Relaxed crystal structures

Ba2Ti2Fe2As4O (I4/mmm), relaxed in r2SCAN:
{"group": "I4/mmm", "cell": {"a": 4.03, "c": 27.987}, "sites": [["Ba", "4e", 0, 0, 0.1319], ["Ti", "4c", 0, 0.5, 0], ["Fe", "4d", 0, 0.5, 0.25], ["As", "4e", 0, 0, 0.2992], ["As", "4e", 0, 0, 0.4362], ["O", "2a", 0, 0, 0]]}

Ti3Re2FeO (Fd-3m), relaxed in r2SCAN:
{"group": "Fd-3m", "origin": 2, "cell": {"a": 11.483}, "sites": [["Ti", "48f", 0.3131, 0.125, 0.125], ["Re", "32e", 0.2916, 0.2916, 0.2916], ["Fe", "16d", 0.5, 0.5, 0.5], ["O", "16c", 0, 0, 0]]}

Ta3Fe3O (Fd-3m), relaxed in r2SCAN:
{"group": "Fd-3m", "origin": 2, "cell": {"a": 11.381}, "sites": [["Ta", "48f", 0.3287, 0.125, 0.125], ["Fe", "32e", 0.2943, 0.2943, 0.2943], ["Fe", "16d", 0.5, 0.5, 0.5], ["O", "16c", 0, 0, 0]]}

Ti5FeOs2O (P4/mmm), relaxed in r2SCAN:
{"group": "P4/mmm", "cell": {"a": 3.059, "c": 12.969}, "sites": [["O", "1a", 0, 0, 0], ["Ti", "1c", 0.5, 0.5, 0], ["Ti", "2g", 0, 0, 0.1547], ["Os", "2h", 0.5, 0.5, 0.2673], ["Ti", "2g", 0, 0, 0.3893], ["Fe", "1d", 0.5, 0.5, 0.5]]}

Hf5FeOs2O (P4/mmm), relaxed in r2SCAN:
{"group": "P4/mmm", "cell": {"a": 3.224, "c": 13.872}, "sites": [["O", "1a", 0, 0, 0], ["Hf", "1c", 0.5, 0.5, 0], ["Hf", "2g", 0, 0, 0.1576], ["Os", "2h", 0.5, 0.5, 0.2707], ["Hf", "2g", 0, 0, 0.3898], ["Fe", "1d", 0.5, 0.5, 0.5]]}
